Relaxed structures from a DFT study of MoOCp adsorbed on Mo(321)

They can include metastable forms and reference structures, such as a clean host or a free molecule. Learned potentials proposed many of the starting structures, and made any amorphous part.

A slab (C5H5Mo67O), relaxed in rev-vdW-DF2 with the first 30 atoms held:
78
Lattice="9.9571 0 0 -1.9914 11.1768 0 0 0 25" pbc="T T F"
Mo 0 0 6
Mo 7.966 1.863 6
Mo 5.974 3.726 6
Mo 3.983 5.588 6
Mo 1.991 7.451 6
Mo 0 9.314 6
Mo 2.987 0.532 6.841
Mo 0.996 2.395 6.841
Mo 8.961 4.258 6.841
Mo 6.97 6.121 6.841
Mo 4.978 7.983 6.841
Mo 2.987 9.846 6.841
Mo 5.974 1.065 7.683
Mo 3.983 2.927 7.683
Mo 1.991 4.79 7.683
Mo 0 6.653 7.683
Mo 7.966 8.516 7.683
Mo 5.974 10.379 7.683
Mo 8.961 1.597 8.525
Mo 6.97 3.46 8.525
Mo 4.978 5.322 8.525
Mo 2.987 7.185 8.525
Mo 0.996 9.048 8.525
Mo -0.996 10.911 8.525
Mo 3.983 0.266 9.366
Mo 1.991 2.129 9.366
Mo 0 3.992 9.366
Mo 7.966 5.854 9.366
Mo 5.974 7.717 9.366
Mo 3.983 9.58 9.366
Mo 6.984 0.796 10.224
Mo 5.002 2.661 10.204
Mo 3.001 4.526 10.201
Mo 1.014 6.385 10.214
Mo -0.979 8.244 10.226
Mo 6.979 10.106 10.187
Mo 0.031 1.302 11.064
Mo 8.019 3.168 11.073
Mo 6.014 5.033 11.066
Mo 4.025 6.903 11.063
Mo 2.022 8.776 11.078
Mo 0.056 10.628 11.081
Mo 5.028 0.002 11.922
Mo 2.997 1.845 11.858
Mo 1.021 3.709 11.898
Mo -0.951 5.562 11.899
Mo 6.996 7.43 11.918
Mo 5.006 9.318 11.872
Mo 3.991 4.239 12.732
Mo 7.982 9.864 12.706
Mo 7.974 0.503 12.785
Mo 6.017 2.396 12.762
Mo 2.006 6.116 12.76
Mo 0.038 7.971 12.832
Mo 8.954 2.951 13.491
Mo 6.928 4.795 13.499
Mo 4.95 6.672 13.482
Mo 3.02 8.504 13.477
Mo 1.017 1.083 13.598
Mo 1.036 10.321 13.615
Mo 3.999 1.654 14.214
Mo 1.974 3.517 14.233
Mo -0.034 5.284 14.257
Mo 7.989 7.078 14.273
Mo 5.92 9.027 14.321
Mo 3.968 10.849 14.27
Mo -1.158 9.733 15.007
O 7.372 8.494 15.651
C 3.951 0.101 15.967
C 1.547 0.421 16.023
C 2.275 1.74 15.987
C 0.632 10.544 16.015
C 3.676 1.489 16.323
H 1.759 2.609 16.442
H 2.834 10.755 16.409
H 0.741 0.385 16.78
H 0.623 9.732 16.764
H 4.335 2.153 16.887

A slab (C5H5Mo67O), relaxed in rev-vdW-DF2 with the first 30 atoms held:
78
Lattice="9.9571 0 0 -1.9914 11.1768 0 0 0 25" pbc="T T F"
Mo 0 0 6
Mo 7.966 1.863 6
Mo 5.974 3.726 6
Mo 3.983 5.588 6
Mo 1.991 7.451 6
Mo 0 9.314 6
Mo 2.987 0.532 6.841
Mo 0.996 2.395 6.841
Mo 8.961 4.258 6.841
Mo 6.97 6.121 6.841
Mo 4.978 7.983 6.841
Mo 2.987 9.846 6.841
Mo 5.974 1.065 7.683
Mo 3.983 2.927 7.683
Mo 1.991 4.79 7.683
Mo 0 6.653 7.683
Mo 7.966 8.516 7.683
Mo 5.974 10.379 7.683
Mo 8.961 1.597 8.525
Mo 6.97 3.46 8.525
Mo 4.978 5.322 8.525
Mo 2.987 7.185 8.525
Mo 0.996 9.048 8.525
Mo -0.996 10.911 8.525
Mo 3.983 0.266 9.366
Mo 1.991 2.129 9.366
Mo 0 3.992 9.366
Mo 7.966 5.854 9.366
Mo 5.974 7.717 9.366
Mo 3.983 9.58 9.366
Mo 6.988 0.803 10.213
Mo 5.001 2.659 10.211
Mo 3.002 4.516 10.218
Mo 0.997 6.38 10.187
Mo -0.984 8.255 10.217
Mo 6.989 10.111 10.211
Mo 4.033 6.898 11.04
Mo 0.037 1.309 11.069
Mo 7.999 3.197 11.084
Mo 6.011 5.039 11.075
Mo 2.028 8.752 11.067
Mo 0.039 10.622 11.062
Mo 3.022 1.836 11.906
Mo 1.026 3.722 11.915
Mo -0.959 5.608 11.873
Mo 6.998 7.431 11.874
Mo 5.003 9.296 11.896
Mo 3.023 11.155 11.902
Mo 2.009 6.119 12.731
Mo 7.983 0.526 12.753
Mo 5.99 2.381 12.771
Mo 4.035 4.23 12.771
Mo 0.01 7.97 12.774
Mo 7.973 9.827 12.773
Mo 0.951 1.062 13.493
Mo 8.966 2.959 13.477
Mo 2.962 8.527 13.536
Mo 0.961 10.393 13.486
Mo 7.013 4.778 13.606
Mo 4.975 6.665 13.566
Mo 3.938 1.552 14.239
Mo 5.928 9.125 14.23
Mo 3.966 10.882 14.234
Mo 2.045 3.421 14.288
Mo -0.012 5.321 14.339
Mo 7.951 7.147 14.279
Mo 2.94 5.852 14.995
O 1.362 4.816 15.715
C 6.092 4.971 15.736
C 5.137 6.135 15.773
C 6.067 7.343 15.893
H 5.748 3.959 15.96
C 7.399 5.438 16.145
C 7.367 6.859 16.37
H 5.641 8.255 16.367
H 8.177 4.782 16.543
H 4.43 6.116 16.651
H 8.053 7.409 17.017

A slab (C5H5Mo67O), relaxed in rev-vdW-DF2 with the first 30 atoms held:
78
Lattice="9.9571 0 0 -1.9914 11.1768 0 0 0 25" pbc="T T F"
Mo 0 0 6
Mo 7.966 1.863 6
Mo 5.974 3.726 6
Mo 3.983 5.588 6
Mo 1.991 7.451 6
Mo 0 9.314 6
Mo 2.987 0.532 6.841
Mo 0.996 2.395 6.841
Mo 8.961 4.258 6.841
Mo 6.97 6.121 6.841
Mo 4.978 7.983 6.841
Mo 2.987 9.846 6.841
Mo 5.974 1.065 7.683
Mo 3.983 2.927 7.683
Mo 1.991 4.79 7.683
Mo 0 6.653 7.683
Mo 7.966 8.516 7.683
Mo 5.974 10.379 7.683
Mo 8.961 1.597 8.525
Mo 6.97 3.46 8.525
Mo 4.978 5.322 8.525
Mo 2.987 7.185 8.525
Mo 0.996 9.048 8.525
Mo -0.996 10.911 8.525
Mo 3.983 0.266 9.366
Mo 1.991 2.129 9.366
Mo 0 3.992 9.366
Mo 7.966 5.854 9.366
Mo 5.974 7.717 9.366
Mo 3.983 9.58 9.366
Mo 6.99 0.793 10.216
Mo 5.003 2.66 10.217
Mo 3.011 4.519 10.209
Mo 1.012 6.373 10.204
Mo -0.985 8.24 10.204
Mo 6.969 10.12 10.194
Mo 0.028 1.293 11.069
Mo 8.009 3.16 11.072
Mo 6.016 5.031 11.07
Mo 4.026 6.894 11.072
Mo 2.033 8.76 11.067
Mo 0.032 10.626 11.072
Mo 3.03 1.831 11.905
Mo 1.03 3.685 11.9
Mo -0.975 5.578 11.914
Mo 6.985 7.421 11.878
Mo 4.998 9.315 11.882
Mo 3.025 11.167 11.877
Mo 2.028 6.103 12.746
Mo 7.978 9.781 12.689
Mo 7.994 0.528 12.839
Mo 5.988 2.396 12.762
Mo 4.004 4.253 12.757
Mo 0.05 7.939 12.753
Mo 8.961 3.008 13.511
Mo 6.942 4.798 13.502
Mo 5.025 6.676 13.493
Mo 2.999 8.505 13.484
Mo 0.959 10.338 13.541
Mo 0.96 1.023 13.612
Mo 3.951 1.583 14.234
Mo 2.003 3.445 14.206
Mo 0.014 5.274 14.228
Mo 3.822 10.907 14.217
Mo 6.033 9.095 14.261
Mo 8.022 7.164 14.401
C 8.96 1.186 14.989
Mo -1.141 9.643 15.113
C 7.901 0.089 15.236
H 8.591 2.177 15.417
H 7.005 0.561 15.755
C 0.236 0.704 15.755
O -1.214 7.859 16
C 6.595 10.247 16.126
H 0.921 1.463 16.158
C 7.838 10.781 16.646
H 5.991 9.573 16.755
H -1.784 10.678 17.68

A slab (C5H5Mo67O), relaxed in rev-vdW-DF2 with the first 30 atoms held:
78
Lattice="9.9571 0 0 -1.9914 11.1768 0 0 0 25" pbc="T T F"
Mo 0 0 6
Mo 7.966 1.863 6
Mo 5.974 3.726 6
Mo 3.983 5.588 6
Mo 1.991 7.451 6
Mo 0 9.314 6
Mo 2.987 0.532 6.841
Mo 0.996 2.395 6.841
Mo 8.961 4.258 6.841
Mo 6.97 6.121 6.841
Mo 4.978 7.983 6.841
Mo 2.987 9.846 6.841
Mo 5.974 1.065 7.683
Mo 3.983 2.927 7.683
Mo 1.991 4.79 7.683
Mo 0 6.653 7.683
Mo 7.966 8.516 7.683
Mo 5.974 10.379 7.683
Mo 8.961 1.597 8.525
Mo 6.97 3.46 8.525
Mo 4.978 5.322 8.525
Mo 2.987 7.185 8.525
Mo 0.996 9.048 8.525
Mo -0.996 10.911 8.525
Mo 3.983 0.266 9.366
Mo 1.991 2.129 9.366
Mo 0 3.992 9.366
Mo 7.966 5.854 9.366
Mo 5.974 7.717 9.366
Mo 3.983 9.58 9.366
Mo 6.988 0.787 10.227
Mo 5.003 2.663 10.223
Mo 3.015 4.519 10.21
Mo 1.011 6.376 10.197
Mo -0.981 8.248 10.2
Mo 6.958 10.124 10.194
Mo 0.033 1.298 11.081
Mo 8.012 3.16 11.068
Mo 6.02 5.034 11.063
Mo 4.025 6.9 11.065
Mo 2.038 8.764 11.066
Mo 0.017 10.637 11.066
Mo 3.022 1.831 11.903
Mo 1.038 3.694 11.905
Mo -0.966 5.59 11.903
Mo 6.974 7.417 11.86
Mo 4.994 9.31 11.912
Mo 3.022 11.167 11.876
Mo 5.97 2.406 12.742
Mo 2.014 6.112 12.741
Mo 0.024 7.964 12.723
Mo 7.939 9.791 12.706
Mo 4.003 4.248 12.765
Mo 7.965 0.563 12.878
Mo 9.024 3.047 13.494
Mo 6.947 4.797 13.497
Mo 5.016 6.681 13.492
Mo 2.97 8.489 13.491
Mo 0.97 10.342 13.518
Mo 0.962 0.995 13.655
Mo 3.918 1.58 14.217
Mo 1.994 3.439 14.217
Mo 0.045 5.319 14.259
Mo 8.009 7.124 14.332
Mo 6.024 9.056 14.313
Mo 3.915 10.873 14.264
C 8.954 1.308 15.019
Mo -1.083 9.506 15.07
C 7.553 0.831 15.283
H 9.054 2.359 15.457
C -0.037 0.333 15.689
H 6.9 1.622 15.679
O -0.945 7.752 15.901
C 5.604 10.676 15.924
C 7.055 10.318 16.059
H 0.545 0.77 16.514
H 4.966 10.466 16.794
H 7.301 9.782 16.994

A slab (C5H5Mo67O), relaxed in rev-vdW-DF2 with the first 30 atoms held:
78
Lattice="9.9571 0 0 -1.9914 11.1768 0 0 0 25" pbc="T T F"
Mo 0 0 6
Mo 7.966 1.863 6
Mo 5.974 3.726 6
Mo 3.983 5.588 6
Mo 1.991 7.451 6
Mo 0 9.314 6
Mo 2.987 0.532 6.841
Mo 0.996 2.395 6.841
Mo 8.961 4.258 6.841
Mo 6.97 6.121 6.841
Mo 4.978 7.983 6.841
Mo 2.987 9.846 6.841
Mo 5.974 1.065 7.683
Mo 3.983 2.927 7.683
Mo 1.991 4.79 7.683
Mo 0 6.653 7.683
Mo 7.966 8.516 7.683
Mo 5.974 10.379 7.683
Mo 8.961 1.597 8.525
Mo 6.97 3.46 8.525
Mo 4.978 5.322 8.525
Mo 2.987 7.185 8.525
Mo 0.996 9.048 8.525
Mo -0.996 10.911 8.525
Mo 3.983 0.266 9.366
Mo 1.991 2.129 9.366
Mo 0 3.992 9.366
Mo 7.966 5.854 9.366
Mo 5.974 7.717 9.366
Mo 3.983 9.58 9.366
Mo 6.988 0.792 10.22
Mo 4.983 2.654 10.179
Mo 2.997 4.529 10.215
Mo 1.011 6.389 10.219
Mo -0.975 8.251 10.216
Mo 6.996 10.109 10.216
Mo 8.008 3.174 11.04
Mo 0.035 1.32 11.077
Mo 6.002 5.032 11.068
Mo 4.02 6.898 11.064
Mo 2.027 8.761 11.068
Mo 0.045 10.626 11.071
Mo 5.003 -0.001 11.918
Mo 2.999 1.887 11.879
Mo 1.009 3.74 11.869
Mo -0.982 5.563 11.882
Mo 7.006 7.434 11.903
Mo 5.019 9.291 11.91
Mo 5.982 2.403 12.725
Mo 8.014 0.509 12.797
Mo 3.989 4.259 12.761
Mo 2.035 6.121 12.781
Mo 0.015 7.944 12.77
Mo 7.993 9.842 12.772
Mo 1.044 1.051 13.491
Mo 6.942 4.827 13.503
Mo 4.95 6.687 13.502
Mo 2.95 8.523 13.494
Mo 1.001 10.408 13.48
Mo 8.951 2.919 13.583
Mo 7.958 7.147 14.23
Mo 5.94 9.015 14.239
Mo 3.945 1.621 14.332
Mo 1.946 3.472 14.285
Mo -0.027 5.346 14.329
Mo 4.022 10.885 14.287
Mo 6.859 2.171 14.999
C 0.349 2.122 15.649
O 5.313 1.087 15.709
H 0.376 1.02 15.776
C 8.971 2.822 15.85
C -0.602 4.214 16.234
C 1.395 2.931 16.299
C 0.832 4.269 16.437
H 8.354 2.279 16.621
H 8.667 4.861 16.782
H 2.169 2.522 16.95
H 1.332 5.066 16.989

A slab (C5H5Mo67O), relaxed in rev-vdW-DF2 with the first 30 atoms held:
78
Lattice="9.9571 0 0 -1.9914 11.1768 0 0 0 25" pbc="T T F"
Mo 0 0 6
Mo 7.966 1.863 6
Mo 5.974 3.726 6
Mo 3.983 5.588 6
Mo 1.991 7.451 6
Mo 0 9.314 6
Mo 2.987 0.532 6.841
Mo 0.996 2.395 6.841
Mo 8.961 4.258 6.841
Mo 6.97 6.121 6.841
Mo 4.978 7.983 6.841
Mo 2.987 9.846 6.841
Mo 5.974 1.065 7.683
Mo 3.983 2.927 7.683
Mo 1.991 4.79 7.683
Mo 0 6.653 7.683
Mo 7.966 8.516 7.683
Mo 5.974 10.379 7.683
Mo 8.961 1.597 8.525
Mo 6.97 3.46 8.525
Mo 4.978 5.322 8.525
Mo 2.987 7.185 8.525
Mo 0.996 9.048 8.525
Mo -0.996 10.911 8.525
Mo 3.983 0.266 9.366
Mo 1.991 2.129 9.366
Mo 0 3.992 9.366
Mo 7.966 5.854 9.366
Mo 5.974 7.717 9.366
Mo 3.983 9.58 9.366
Mo 6.981 0.8 10.237
Mo 4.995 2.655 10.207
Mo 3.005 4.529 10.208
Mo 1.015 6.377 10.222
Mo -0.979 8.245 10.226
Mo 6.974 10.106 10.174
Mo 7.998 3.177 11.019
Mo 0.019 1.309 11.065
Mo 6.023 5.034 11.072
Mo 4.024 6.905 11.073
Mo 2.02 8.757 11.068
Mo 0.032 10.637 11.071
Mo 3.043 1.841 11.904
Mo 1.02 3.713 11.893
Mo -0.962 5.57 11.913
Mo 7.003 7.447 11.918
Mo 5.001 9.308 11.868
Mo 3.015 11.15 11.902
Mo 7.939 0.502 12.74
Mo 4.045 4.261 12.725
Mo 7.966 9.864 12.715
Mo 5.997 2.397 12.774
Mo 2.003 6.089 12.784
Mo 0.042 7.935 12.848
Mo 8.967 2.974 13.515
Mo 6.964 4.815 13.474
Mo 4.966 6.708 13.495
Mo 2.993 8.503 13.499
Mo 0.981 10.365 13.552
Mo 0.976 1.084 13.683
Mo 3.988 1.578 14.241
Mo 2.049 3.465 14.188
Mo 3.95 10.837 14.219
Mo 8.026 7.143 14.308
Mo 5.918 9.029 14.35
Mo -0.079 5.236 14.372
Mo -1.126 9.802 14.958
C 9.222 1.754 15.521
H 8.254 1.272 15.679
O 7.35 8.523 15.683
C 0.504 1.003 15.813
C -0.547 3.198 15.815
C 1.543 2.042 16.011
C 0.9 3.384 16.131
H 8.642 3.697 16.418
H 0.459 0.155 16.551
H 2.431 1.794 16.606
H 1.216 4.04 16.95
